Relaxed structures from a DFT study of these cases:
- trichloro(cyclopentadienyl)hafnium adsorbed on a full inhibitor layer of (dimethylamino)trimethylsilane (bound by SiMe3(NMe2) → SiC5H14N* + ½ H2; 1.9 per nm²) on bare Ru(0001)
- the reaction HfCpCl3 → Hf(C5H5)Cl2* + Cl* (HfCpCl3 = trichloro(cyclopentadienyl)hafnium) at a full inhibitor layer of (dimethylamino)trimethylsilane (bound by SiMe3(NMe2) → SiC5H14N* + ½ H2; 1.9 per nm²) on bare Ru(0001)
- the reaction HfCpCl3 → C5H4Cl3Hf* + H* (by C-H scission; HfCpCl3 = trichloro(cyclopentadienyl)hafnium) at a full inhibitor layer of (dimethylamino)trimethylsilane (bound by SiMe3(NMe2) → SiC5H14N* + ½ H2; 1.9 per nm²) on bare Ru(0001)
- the reaction [C5H14NSi]* + HfCpCl3 → Cl* + [C5H14NSi]Hf(C5H5)Cl2* (HfCpCl3 = trichloro(cyclopentadienyl)hafnium) at a full inhibitor layer of (dimethylamino)trimethylsilane (bound by SiMe3(NMe2) → SiC5H14N* + ½ H2; 1.9 per nm²) on bare Ru(0001)
- trichloro(cyclopentadienyl)hafnium adsorbed on a full inhibitor layer of (dimethylamino)trimethylsilane (bound by SiMe3(NMe2) → SiC5H14N* + ½ H2; 1.9 per nm²), less one molecule per cell, on bare Ru(0001)
- the reaction HfCpCl3 → Hf(C5H5)Cl2* + Cl* (HfCpCl3 = trichloro(cyclopentadienyl)hafnium) at a full inhibitor layer of (dimethylamino)trimethylsilane (bound by SiMe3(NMe2) → SiC5H14N* + ½ H2; 1.9 per nm²), less one molecule per cell, on bare Ru(0001)

They can include metastable forms and reference structures, such as a clean host or a free molecule. Learned potentials proposed many of the starting structures, and made any amorphous part.

A slab (C15H42N3Ru100Si3), relaxed in r2SCAN+rVV10 with the first 50 atoms held:
163
Lattice="13.485 0 0 -6.7425 11.6784 0 0 0 25" pbc="T T F"
Ru 0 1.557 6
Ru 2.697 1.557 6
Ru 5.394 1.557 6
Ru 8.091 1.557 6
Ru 10.788 1.557 6
Ru -1.349 3.893 6
Ru 1.348 3.893 6
Ru 4.045 3.893 6
Ru 6.742 3.893 6
Ru 9.439 3.893 6
Ru -2.697 6.229 6
Ru 0 6.229 6
Ru 2.697 6.229 6
Ru 5.394 6.229 6
Ru 8.091 6.229 6
Ru -4.046 8.564 6
Ru -1.349 8.564 6
Ru 1.348 8.564 6
Ru 4.045 8.564 6
Ru 6.742 8.564 6
Ru -5.394 10.9 6
Ru -2.697 10.9 6
Ru 0 10.9 6
Ru 2.697 10.9 6
Ru 5.394 10.9 6
Ru 1.348 0.779 8.126
Ru 4.045 0.779 8.126
Ru 6.742 0.779 8.126
Ru 9.439 0.779 8.126
Ru 12.136 0.779 8.126
Ru 0 3.114 8.126
Ru 2.697 3.114 8.126
Ru 5.394 3.114 8.126
Ru 8.091 3.114 8.126
Ru 10.788 3.114 8.126
Ru -1.349 5.45 8.126
Ru 1.348 5.45 8.126
Ru 4.045 5.45 8.126
Ru 6.742 5.45 8.126
Ru 9.439 5.45 8.126
Ru -2.697 7.786 8.126
Ru 0 7.786 8.126
Ru 2.697 7.786 8.126
Ru 5.394 7.786 8.126
Ru 8.091 7.786 8.126
Ru -4.046 10.121 8.126
Ru -1.349 10.121 8.126
Ru 1.348 10.121 8.126
Ru 4.045 10.121 8.126
Ru 6.742 10.121 8.126
Ru 2.698 1.552 10.248
Ru 8.091 1.559 10.242
Ru 10.791 1.558 10.238
Ru 1.353 3.897 10.219
Ru 6.73 3.894 10.245
Ru 9.438 3.892 10.243
Ru 5.385 6.238 10.223
Ru 1.348 8.561 10.234
Ru 0.015 1.557 10.252
Ru 5.393 1.558 10.261
Ru -1.346 3.912 10.254
Ru 4.051 3.894 10.251
Ru -2.684 6.224 10.28
Ru -0.004 6.219 10.267
Ru 2.696 6.228 10.257
Ru 8.08 6.235 10.254
Ru -4.043 8.557 10.254
Ru -1.352 8.564 10.253
Ru 4.04 8.574 10.258
Ru 6.742 8.567 10.25
Ru -5.395 10.899 10.254
Ru -2.694 10.9 10.251
Ru 0.003 10.889 10.26
Ru 2.71 10.888 10.258
Ru 5.386 10.894 10.274
Ru 1.39 0.754 12.3
Ru 4.036 0.78 12.307
Ru 6.728 0.762 12.314
Ru 9.417 0.782 12.289
Ru 12.178 0.794 12.302
Ru -0.028 3.095 12.314
Ru 2.699 3.104 12.285
Ru 5.343 3.09 12.298
Ru 8.059 3.145 12.309
Ru 10.816 3.098 12.298
Ru 1.383 5.446 12.283
Ru 6.764 5.432 12.338
Ru 4.038 5.45 12.289
Ru 9.402 5.467 12.303
Ru -2.697 7.811 12.305
Ru 0.004 7.812 12.293
Ru 2.673 7.77 12.283
Ru 5.416 7.771 12.282
Ru 8.093 7.822 12.305
Ru -4.04 10.114 12.312
Ru -1.379 10.104 12.31
Ru 6.772 10.113 12.3
Ru -1.31 5.479 12.42
Ru 4.068 10.072 12.414
Ru 1.36 10.165 12.352
C -1.233 2.554 14.019
C 7.826 4.687 14.027
C 1.567 11.553 14.031
H 9.029 0.798 14.114
H 11.148 2.848 14.198
H 8.027 3.564 14.211
H 8.8 5.192 14.281
H 7.364 0.306 14.446
H 12.313 1.515 14.413
H 3.286 7.855 14.709
H 5.052 8.056 14.711
H 1.95 4.322 14.769
N -1.107 5.362 14.786
H 4.565 5.835 14.788
H 0.771 6.345 14.82
N 3.983 9.872 14.763
H -0.648 7.404 14.935
H 6.073 10.157 14.88
H 4.576 4.093 14.999
H -2.864 6.51 15.004
C 4.109 8.447 15.122
H 10.402 4.761 15.221
H 5.114 11.606 15.214
Si -0.458 3.73 15.254
C -0.226 6.443 15.254
H 7.326 7.489 15.341
H 1.185 8.432 15.266
C 4.933 5.031 15.435
C -2.418 5.6 15.418
C 5.163 10.532 15.363
Si 2.399 10.556 15.367
H 1.758 2.72 15.455
C 1.389 3.749 15.513
Si 6.792 5.092 15.586
H 6.89 1.924 16.016
C 1.311 9.204 16.02
C 7.375 6.769 16.165
H 4.137 8.309 16.214
H 0.321 9.623 16.223
H 9.109 3.118 16.422
H 4.477 5.144 16.425
H -0.146 6.45 16.353
H 5.226 10.323 16.439
H 10.132 0.886 16.518
H 1.621 4.14 16.51
H -2.312 5.714 16.505
H 8.411 6.753 16.511
H 5.414 2.739 16.551
C 9.534 0.018 16.804
C 6.472 2.611 16.771
N 7.161 3.892 16.802
H 1.694 8.756 16.94
H 11.271 3.16 16.983
C -1.132 3.29 16.957
H 6.754 7.136 16.986
H 8.589 0.392 17.207
C 8.55 3.714 17.167
H -0.677 2.342 17.263
H 9.051 4.677 17.274
H 3.313 11.18 17.614
H 6.558 2.119 17.747
H -0.859 4.032 17.713
H 8.631 3.185 18.124

A slab (C15H42N3Ru100Si3), relaxed in r2SCAN+rVV10 with the first 50 atoms held:
163
Lattice="13.485 0 0 -6.7425 11.6784 0 0 0 25" pbc="T T F"
Ru 0 1.557 6
Ru 2.697 1.557 6
Ru 5.394 1.557 6
Ru 8.091 1.557 6
Ru 10.788 1.557 6
Ru -1.349 3.893 6
Ru 1.348 3.893 6
Ru 4.045 3.893 6
Ru 6.742 3.893 6
Ru 9.439 3.893 6
Ru -2.697 6.229 6
Ru 0 6.229 6
Ru 2.697 6.229 6
Ru 5.394 6.229 6
Ru 8.091 6.229 6
Ru -4.046 8.564 6
Ru -1.349 8.564 6
Ru 1.348 8.564 6
Ru 4.045 8.564 6
Ru 6.742 8.564 6
Ru -5.394 10.9 6
Ru -2.697 10.9 6
Ru 0 10.9 6
Ru 2.697 10.9 6
Ru 5.394 10.9 6
Ru 1.348 0.779 8.126
Ru 4.045 0.779 8.126
Ru 6.742 0.779 8.126
Ru 9.439 0.779 8.126
Ru 12.136 0.779 8.126
Ru 0 3.114 8.126
Ru 2.697 3.114 8.126
Ru 5.394 3.114 8.126
Ru 8.091 3.114 8.126
Ru 10.788 3.114 8.126
Ru -1.349 5.45 8.126
Ru 1.348 5.45 8.126
Ru 4.045 5.45 8.126
Ru 6.742 5.45 8.126
Ru 9.439 5.45 8.126
Ru -2.697 7.786 8.126
Ru 0 7.786 8.126
Ru 2.697 7.786 8.126
Ru 5.394 7.786 8.126
Ru 8.091 7.786 8.126
Ru -4.046 10.121 8.126
Ru -1.349 10.121 8.126
Ru 1.348 10.121 8.126
Ru 4.045 10.121 8.126
Ru 6.742 10.121 8.126
Ru 2.692 1.547 10.249
Ru 10.787 1.555 10.224
Ru 1.35 3.894 10.225
Ru 9.431 3.89 10.241
Ru 4.047 8.582 10.205
Ru -0.02 10.9 10.233
Ru 2.711 10.909 10.246
Ru 5.391 10.891 10.245
Ru 0.012 1.559 10.251
Ru 5.38 1.558 10.261
Ru 8.101 1.56 10.255
Ru -1.345 3.904 10.255
Ru 4.049 3.89 10.256
Ru 6.741 3.892 10.258
Ru -2.688 6.214 10.272
Ru -0.012 6.221 10.251
Ru 2.707 6.23 10.252
Ru 5.399 6.239 10.258
Ru 8.085 6.233 10.255
Ru 1.338 8.549 10.253
Ru -4.046 8.555 10.259
Ru -1.356 8.562 10.254
Ru 6.732 8.554 10.26
Ru -5.391 10.901 10.25
Ru -2.697 10.899 10.251
Ru 1.374 0.741 12.305
Ru 4.018 0.774 12.305
Ru 6.748 0.775 12.314
Ru 12.144 0.761 12.312
Ru -0.033 3.085 12.316
Ru 2.692 3.112 12.293
Ru 5.364 3.092 12.295
Ru 8.112 3.114 12.283
Ru 10.78 3.089 12.314
Ru 1.378 5.429 12.269
Ru 4.002 5.403 12.294
Ru 9.437 5.447 12.287
Ru -2.704 7.797 12.301
Ru -0.025 7.792 12.291
Ru 2.675 7.782 12.31
Ru 8.106 7.802 12.305
Ru -4.058 10.104 12.309
Ru -1.391 10.097 12.301
Ru 1.305 10.134 12.285
Ru 6.781 10.131 12.296
Ru 9.384 0.73 12.382
Ru 6.761 5.404 12.393
Ru -1.307 5.462 12.417
Ru 4.062 10.149 12.359
Ru 5.407 7.756 12.488
C 4.038 8.668 13.735
C 8.181 0.006 14.005
C -1.263 2.521 14.006
H 3.025 8.02 14.022
H 1.21 10.538 14.11
H 7.135 0.466 14.205
H 11.107 2.8 14.185
H 12.288 1.475 14.397
N 6.729 5.265 14.599
Si 5.757 6.829 14.649
H 6.644 3.169 14.745
H 5.056 3.964 14.683
N -0.946 5.386 14.745
H 1.076 6.07 14.712
H 1.963 3.871 14.837
H -0.158 7.345 14.8
H 4.209 9 14.765
H 8.638 4.453 14.86
H 8.582 6.225 14.866
H -2.483 6.814 14.961
C 6.074 4.044 15.078
C 0.108 6.335 15.148
H 10.499 5.132 15.184
C 8.061 5.325 15.195
H 3.573 5.637 15.172
Si -0.511 3.686 15.264
H 4.407 11.011 15.261
C -2.194 5.847 15.386
H 7.704 8.262 15.387
C 1.307 3.484 15.621
H 1.51 2.41 15.7
C 4.265 6.301 15.698
H -0.514 9.9 15.693
Si 8.821 0.114 15.806
C 6.725 7.989 15.787
H 1.67 8.598 15.816
H 8.684 2.569 15.944
H 6.166 8.923 15.89
H 11.105 0.917 16.015
H 3.694 7.174 16.017
C 3.916 11.6 16.037
H 6.025 4.026 16.176
H 0.212 6.372 16.244
H 8.008 5.315 16.293
C 8.305 1.742 16.549
H -2.069 5.957 16.471
H 7.223 1.856 16.631
H 1.572 3.951 16.575
H 4.61 5.787 16.6
C -0.167 10.439 16.592
H -0.607 11.438 16.564
C 1.869 9.186 16.728
N 1.283 10.511 16.677
H 6.856 7.563 16.788
C -1.345 3.389 16.924
H 11.05 3.369 16.873
H 2.95 9.246 16.862
H 4.134 11.169 17.018
H -1.012 2.419 17.306
H -0.572 9.919 17.467
H 8.731 1.826 17.552
H 1.458 8.624 17.576
H -1.054 4.141 17.664

A slab (C20Cl3H47HfN3Ru100Si3), relaxed in r2SCAN+rVV10 with the first 50 atoms held:
177
Lattice="13.485 0 0 -6.7425 11.6784 0 0 0 30" pbc="T T F"
Ru 0 1.557 6
Ru 2.697 1.557 6
Ru 5.394 1.557 6
Ru 8.091 1.557 6
Ru 10.788 1.557 6
Ru -1.349 3.893 6
Ru 1.348 3.893 6
Ru 4.045 3.893 6
Ru 6.742 3.893 6
Ru 9.439 3.893 6
Ru -2.697 6.229 6
Ru 0 6.229 6
Ru 2.697 6.229 6
Ru 5.394 6.229 6
Ru 8.091 6.229 6
Ru -4.046 8.564 6
Ru -1.349 8.564 6
Ru 1.348 8.564 6
Ru 4.045 8.564 6
Ru 6.742 8.564 6
Ru -5.394 10.9 6
Ru -2.697 10.9 6
Ru 0 10.9 6
Ru 2.697 10.9 6
Ru 5.394 10.9 6
Ru 1.348 0.779 8.126
Ru 4.045 0.779 8.126
Ru 6.742 0.779 8.126
Ru 9.439 0.779 8.126
Ru 12.136 0.779 8.126
Ru 0 3.114 8.126
Ru 2.697 3.114 8.126
Ru 5.394 3.114 8.126
Ru 8.091 3.114 8.126
Ru 10.788 3.114 8.126
Ru -1.349 5.45 8.126
Ru 1.348 5.45 8.126
Ru 4.045 5.45 8.126
Ru 6.742 5.45 8.126
Ru 9.439 5.45 8.126
Ru -2.697 7.786 8.126
Ru 0 7.786 8.126
Ru 2.697 7.786 8.126
Ru 5.394 7.786 8.126
Ru 8.091 7.786 8.126
Ru -4.046 10.121 8.126
Ru -1.349 10.121 8.126
Ru 1.348 10.121 8.126
Ru 4.045 10.121 8.126
Ru 6.742 10.121 8.126
Ru 0.004 1.573 10.244
Ru 10.791 1.559 10.227
Ru 1.349 3.903 10.241
Ru 4.042 3.898 10.237
Ru -4.059 8.559 10.223
Ru 1.344 8.55 10.242
Ru -5.384 10.89 10.226
Ru -2.704 10.889 10.243
Ru -0.004 10.893 10.234
Ru 2.705 10.905 10.246
Ru 2.693 1.553 10.252
Ru 5.4 1.556 10.252
Ru 8.107 1.563 10.264
Ru -1.334 3.907 10.258
Ru 6.733 3.901 10.282
Ru 9.444 3.886 10.258
Ru -2.695 6.223 10.254
Ru -0.008 6.221 10.274
Ru 2.696 6.234 10.263
Ru 5.399 6.231 10.263
Ru 8.077 6.218 10.275
Ru -1.347 8.567 10.256
Ru 4.033 8.564 10.252
Ru 6.738 8.554 10.252
Ru 5.384 10.9 10.255
Ru 1.327 0.73 12.294
Ru 4.022 0.835 12.321
Ru 6.792 0.76 12.312
Ru 12.111 0.77 12.259
Ru -0.041 3.102 12.323
Ru 2.692 3.127 12.288
Ru 5.365 3.111 12.308
Ru 8.111 3.139 12.315
Ru 10.773 3.099 12.291
Ru 9.428 5.429 12.284
Ru 1.358 5.466 12.309
Ru 4.024 5.466 12.291
Ru -2.708 7.816 12.269
Ru 0.016 7.785 12.287
Ru 2.688 7.782 12.296
Ru 5.355 7.806 12.296
Ru 8.101 7.783 12.341
Ru -4.01 10.128 12.298
Ru 1.388 10.114 12.291
Ru 4.06 10.097 12.289
Ru 6.754 10.118 12.297
Ru 9.416 0.746 12.381
Ru -1.384 5.471 12.389
Ru 6.713 5.453 12.423
Ru -1.365 10.115 12.36
H 6.746 2.355 13.283
C 1.569 11.606 14.022
H 1.419 10.456 14.144
H 7.27 0.318 14.242
C 3.918 1.793 14.213
C -0.723 2.826 14.331
H 1.718 2.228 14.449
H 11.66 2.689 14.437
H 1.635 5.682 14.511
H 9.863 5.785 14.532
C 8.277 7.84 14.465
Cl -6.1 11.277 14.512
H 4.326 5.891 14.584
H 4.852 8.282 14.587
N 6.406 5.447 14.742
N -1.53 5.553 14.675
H -0.309 1.923 14.79
H 4.73 4.158 14.798
H -0.292 7.272 14.759
H -4.226 7.544 14.836
H -2.035 7.596 14.783
H 8.187 8.892 14.751
Cl -1.33 10.095 14.835
C 2.663 1.993 14.92
H 6.94 3.418 14.932
Hf -3.512 11.312 14.862
H 10.391 4.152 14.96
H 4.372 10.574 14.959
H 5.889 1.253 15.125
C -2.89 5.209 15.115
C 4.996 5.176 15.089
C -1.256 6.919 15.143
H 11.425 0.596 15.225
H 8.258 4.549 15.212
C 4.848 1.484 15.273
Si -0.378 4.332 15.34
C 7.199 4.378 15.376
C 1.307 5.132 15.413
Si 6.926 7.056 15.424
C 5.42 8.141 15.521
H 2.08 4.394 15.633
C 4.164 11.407 15.637
Si 9.093 0.093 15.762
H 9.242 2.527 15.752
H 5.763 9.131 15.831
H 2.599 9.033 15.87
H 4.822 5.273 16.172
H -3.041 5.458 16.175
H 1.305 5.872 16.222
H -1.248 6.981 16.242
H 0.897 8.737 16.246
C 2.833 1.76 16.299
H 4.714 7.776 16.271
C 8.821 1.8 16.449
C 4.191 1.434 16.513
H 7.006 4.333 16.454
H 7.771 2.051 16.597
C 1.818 9.212 16.613
H 4.596 11.172 16.614
N 1.633 10.632 16.84
Cl -3.967 10.056 16.896
H 2.057 1.78 17.051
C -0.843 4.011 17.135
H -1.778 3.453 17.227
C 7.444 6.789 17.211
H 8.368 6.217 17.313
H 9.333 1.902 17.409
H -0.403 10.528 17.436
H 4.63 1.142 17.456
H 2.113 8.701 17.541
H -0.058 3.406 17.599
H 7.632 7.779 17.637
H -0.93 4.927 17.725
H 6.673 6.304 17.817
C 0.569 10.909 17.78
H 7.217 0.303 17.951
H 0.783 10.438 18.748

A slab (C20Cl3H47HfN3Ru100Si3), relaxed in r2SCAN+rVV10 with the first 50 atoms held:
177
Lattice="13.485 0 0 -6.7425 11.6784 0 0 0 30" pbc="T T F"
Ru 0 1.557 6
Ru 2.697 1.557 6
Ru 5.394 1.557 6
Ru 8.091 1.557 6
Ru 10.788 1.557 6
Ru -1.349 3.893 6
Ru 1.348 3.893 6
Ru 4.045 3.893 6
Ru 6.742 3.893 6
Ru 9.439 3.893 6
Ru -2.697 6.229 6
Ru 0 6.229 6
Ru 2.697 6.229 6
Ru 5.394 6.229 6
Ru 8.091 6.229 6
Ru -4.046 8.564 6
Ru -1.349 8.564 6
Ru 1.348 8.564 6
Ru 4.045 8.564 6
Ru 6.742 8.564 6
Ru -5.394 10.9 6
Ru -2.697 10.9 6
Ru 0 10.9 6
Ru 2.697 10.9 6
Ru 5.394 10.9 6
Ru 1.348 0.779 8.126
Ru 4.045 0.779 8.126
Ru 6.742 0.779 8.126
Ru 9.439 0.779 8.126
Ru 12.136 0.779 8.126
Ru 0 3.114 8.126
Ru 2.697 3.114 8.126
Ru 5.394 3.114 8.126
Ru 8.091 3.114 8.126
Ru 10.788 3.114 8.126
Ru -1.349 5.45 8.126
Ru 1.348 5.45 8.126
Ru 4.045 5.45 8.126
Ru 6.742 5.45 8.126
Ru 9.439 5.45 8.126
Ru -2.697 7.786 8.126
Ru 0 7.786 8.126
Ru 2.697 7.786 8.126
Ru 5.394 7.786 8.126
Ru 8.091 7.786 8.126
Ru -4.046 10.121 8.126
Ru -1.349 10.121 8.126
Ru 1.348 10.121 8.126
Ru 4.045 10.121 8.126
Ru 6.742 10.121 8.126
Ru 0.006 1.572 10.243
Ru 10.788 1.562 10.236
Ru 1.361 3.901 10.23
Ru 4.042 3.895 10.227
Ru 1.345 8.546 10.241
Ru -4.059 8.566 10.216
Ru 6.727 8.564 10.221
Ru -5.389 10.892 10.219
Ru -2.699 10.892 10.245
Ru -0.004 10.892 10.233
Ru 2.709 10.906 10.25
Ru 2.697 1.553 10.258
Ru 5.401 1.551 10.251
Ru 8.111 1.565 10.268
Ru -1.338 3.916 10.261
Ru 6.74 3.899 10.275
Ru 9.443 3.895 10.254
Ru -2.69 6.216 10.271
Ru -0.013 6.218 10.296
Ru 2.695 6.237 10.262
Ru 5.399 6.232 10.262
Ru 8.073 6.227 10.261
Ru -1.346 8.563 10.266
Ru 4.035 8.562 10.255
Ru 5.388 10.903 10.257
Ru 1.335 0.728 12.293
Ru 4.019 0.844 12.336
Ru 6.789 0.763 12.313
Ru 12.122 0.797 12.269
Ru -0.023 3.106 12.308
Ru 2.702 3.111 12.286
Ru 5.377 3.119 12.289
Ru 8.115 3.133 12.31
Ru 10.804 3.094 12.32
Ru 1.363 5.454 12.317
Ru 4.032 5.458 12.279
Ru 9.392 5.472 12.309
Ru -2.708 7.813 12.281
Ru 0.018 7.783 12.298
Ru 2.703 7.784 12.298
Ru 5.373 7.801 12.286
Ru 8.106 7.771 12.316
Ru -4.022 10.114 12.286
Ru 1.39 10.113 12.284
Ru 4.071 10.088 12.298
Ru 6.768 10.109 12.304
Ru 9.414 0.731 12.377
Ru 6.691 5.434 12.412
Ru -1.375 5.482 12.426
Ru -1.357 10.111 12.357
H 6.743 2.339 13.274
C 1.584 11.577 14.03
C -1.084 2.691 14.086
C 8.826 6.995 14.141
H 1.407 10.428 14.137
H 9.171 5.903 14.188
H 7.304 0.315 14.265
C 3.837 1.655 14.298
H 11.328 3.011 14.278
H 1.735 5.562 14.375
Cl -6.105 11.179 14.484
H 12.491 1.707 14.568
H 1.638 1.948 14.63
H -3.831 7.574 14.579
N 6.506 5.376 14.737
H 5.626 8.479 14.677
H 4.611 4.456 14.79
H 4.559 6.239 14.752
H 0.121 7.008 14.789
Cl -1.263 9.967 14.807
Hf -3.489 11.103 14.8
N -1.322 5.443 14.897
H 4.135 10.085 14.88
H 6.553 3.286 14.974
H 8.142 4.05 14.994
H 5.86 1.139 15.101
C 2.604 1.73 15.058
Si -0.237 4.036 15.13
H 2.285 4.043 15.106
C 1.489 4.783 15.131
H 11.551 -0.001 15.168
C 5.089 5.372 15.158
C 4.817 1.317 15.301
C 7.105 4.159 15.316
H 10.33 4.428 15.292
H -1.504 7.499 15.279
C -0.754 6.717 15.377
Si 7.405 6.833 15.353
C 6.18 8.201 15.582
C 4.122 10.936 15.575
H 9.705 2.35 15.673
C -2.54 5.226 15.708
H -3.12 6.14 15.739
Si 2.42 11.649 15.747
H 6.702 9.094 15.927
H 1.572 5.327 16.083
H 2.474 8.902 16.139
H 4.998 5.38 16.254
C 2.831 1.398 16.409
C 9.176 1.717 16.387
H 7.062 4.187 16.41
H -0.468 6.655 16.437
H 5.458 7.915 16.353
H 8.174 2.127 16.512
H 0.745 8.764 16.485
H 4.519 10.588 16.533
C 4.209 1.136 16.554
H -2.283 4.975 16.743
Cl -4.011 9.615 16.655
C 1.686 9.214 16.828
C -0.365 3.369 16.888
N 1.589 10.659 16.891
H 0.411 2.61 17.016
H -1.324 2.888 17.088
C 7.98 6.429 17.098
H 2.089 1.315 17.189
H 8.678 5.596 17.173
H 9.687 1.769 17.352
H -0.46 10.69 17.424
H 4.696 0.807 17.46
H 8.461 7.313 17.519
H -0.19 4.136 17.647
H 7.115 6.197 17.728
C 0.51 11.094 17.748
H 7.183 0.504 17.762
H 1.916 8.795 17.818
H 0.677 10.758 18.781

A slab (C20Cl3H47HfN3Ru100Si3), relaxed in r2SCAN+rVV10 with the first 50 atoms held:
177
Lattice="13.485 0 0 -6.7425 11.6784 0 0 0 30" pbc="T T F"
Ru 0 1.557 6
Ru 2.697 1.557 6
Ru 5.394 1.557 6
Ru 8.091 1.557 6
Ru 10.788 1.557 6
Ru -1.349 3.893 6
Ru 1.348 3.893 6
Ru 4.045 3.893 6
Ru 6.742 3.893 6
Ru 9.439 3.893 6
Ru -2.697 6.229 6
Ru 0 6.229 6
Ru 2.697 6.229 6
Ru 5.394 6.229 6
Ru 8.091 6.229 6
Ru -4.046 8.564 6
Ru -1.349 8.564 6
Ru 1.348 8.564 6
Ru 4.045 8.564 6
Ru 6.742 8.564 6
Ru -5.394 10.9 6
Ru -2.697 10.9 6
Ru 0 10.9 6
Ru 2.697 10.9 6
Ru 5.394 10.9 6
Ru 1.348 0.779 8.126
Ru 4.045 0.779 8.126
Ru 6.742 0.779 8.126
Ru 9.439 0.779 8.126
Ru 12.136 0.779 8.126
Ru 0 3.114 8.126
Ru 2.697 3.114 8.126
Ru 5.394 3.114 8.126
Ru 8.091 3.114 8.126
Ru 10.788 3.114 8.126
Ru -1.349 5.45 8.126
Ru 1.348 5.45 8.126
Ru 4.045 5.45 8.126
Ru 6.742 5.45 8.126
Ru 9.439 5.45 8.126
Ru -2.697 7.786 8.126
Ru 0 7.786 8.126
Ru 2.697 7.786 8.126
Ru 5.394 7.786 8.126
Ru 8.091 7.786 8.126
Ru -4.046 10.121 8.126
Ru -1.349 10.121 8.126
Ru 1.348 10.121 8.126
Ru 4.045 10.121 8.126
Ru 6.742 10.121 8.126
Ru 10.786 1.563 10.248
Ru 4.045 3.899 10.247
Ru -2.698 6.226 10.248
Ru 0.002 6.225 10.239
Ru -4.056 8.555 10.249
Ru -1.344 8.566 10.246
Ru 1.35 8.566 10.241
Ru -2.678 10.895 10.225
Ru 0.004 10.895 10.232
Ru 2.693 10.895 10.243
Ru 5.396 10.894 10.245
Ru 0.009 1.571 10.282
Ru 2.701 1.559 10.251
Ru 5.394 1.56 10.258
Ru 8.091 1.562 10.261
Ru -1.338 3.891 10.255
Ru 1.343 3.884 10.265
Ru 6.74 3.9 10.263
Ru 9.439 3.892 10.251
Ru 2.696 6.228 10.257
Ru 5.4 6.224 10.266
Ru 8.078 6.226 10.254
Ru 4.042 8.554 10.257
Ru 6.738 8.556 10.261
Ru -5.39 10.913 10.257
Ru 4.071 0.767 12.321
Ru 6.748 0.808 12.286
Ru 9.431 0.782 12.311
Ru 12.117 0.771 12.276
Ru 2.722 3.126 12.302
Ru 5.385 3.096 12.29
Ru 8.089 3.087 12.294
Ru 10.765 3.153 12.293
Ru 4.011 5.445 12.29
Ru 9.472 5.449 12.279
Ru -1.366 5.486 12.281
Ru 1.372 5.476 12.293
Ru -2.673 7.755 12.278
Ru 0.009 7.782 12.297
Ru 2.667 7.774 12.299
Ru 5.367 7.782 12.318
Ru -4.01 10.122 12.277
Ru 1.315 10.088 12.284
Ru 4.033 10.114 12.297
Ru 6.761 10.111 12.279
Ru 1.32 0.767 12.351
Ru -0.013 3.15 12.407
Ru 6.747 5.428 12.398
Ru 8.114 7.792 12.352
Ru -1.341 10.128 12.371
C -2.516 10.743 14.077
H -3.538 10.255 14.22
H 4.031 0.163 14.295
H 1.01 11.428 14.349
Cl 4.01 11.527 14.316
C 0.912 0.43 14.439
H 4.684 7.823 14.398
C 8.278 7.957 14.489
H 11.253 3.729 14.588
H 6.722 11.561 14.645
N -0.165 3.278 14.706
H 2.974 3.311 14.679
H 7.932 3.549 14.686
N 6.798 5.342 14.709
H 5.523 3.663 14.815
H 1.201 4.909 14.811
H -0.513 5.357 14.833
H -4.217 7.624 14.824
H 8.168 9.008 14.796
H 6.103 1.194 14.868
H 8.894 5.029 14.866
H 4.689 5.219 14.904
H -5.024 11.499 14.869
H 11.622 2.025 14.974
C -1.559 3.054 15.147
H -0.344 8.099 15.114
H 1.143 9.812 15.119
C 7.956 4.544 15.159
C 0.216 4.62 15.191
C 5.585 4.681 15.224
H -2.042 7.753 15.225
C 5.291 7.88 15.325
C 0.992 10.871 15.316
Si 0.927 2.001 15.398
Si 6.956 7.033 15.356
H 5.44 8.945 15.53
C 2.631 2.753 15.564
H 3.355 1.95 15.72
C -1.24 8.33 15.699
Si -1.733 10.121 15.651
H 1.897 11.278 15.833
C 6.188 0.923 15.935
H 4.642 7.463 16.104
N -0.25 11.143 16.064
H -1.674 3.281 16.215
H 7.943 4.407 16.25
H 7.013 1.534 16.337
H 5.602 4.616 16.324
H 0.229 4.651 16.293
H 2.682 3.432 16.42
H 5.278 1.166 16.478
H -1.13 7.967 16.725
H 1.237 8.321 16.776
H -3.804 9.82 16.886
C -2.911 10.426 17.072
H -3.24 11.465 17.147
H -0.63 1.158 17.171
C 0.332 1.676 17.158
C 7.373 6.877 17.192
H 3.546 9.599 17.225
H 8.392 6.52 17.357
H 7.304 7.875 17.636
H 1.06 1.027 17.655
H 6.691 6.228 17.749
C 1.492 8.862 17.674
Cl 9.339 1.352 17.789
H 0.238 2.582 17.763
C 2.722 9.52 17.92
Hf 0.99 11.296 17.884
H -2.504 10.133 18.043
C 0.667 9.027 18.811
H -0.342 8.661 18.929
C 2.663 10.079 19.218
Cl 6.073 0.567 19.256
H 3.435 10.67 19.686
C 1.392 9.784 19.768
H 1.027 10.097 20.733
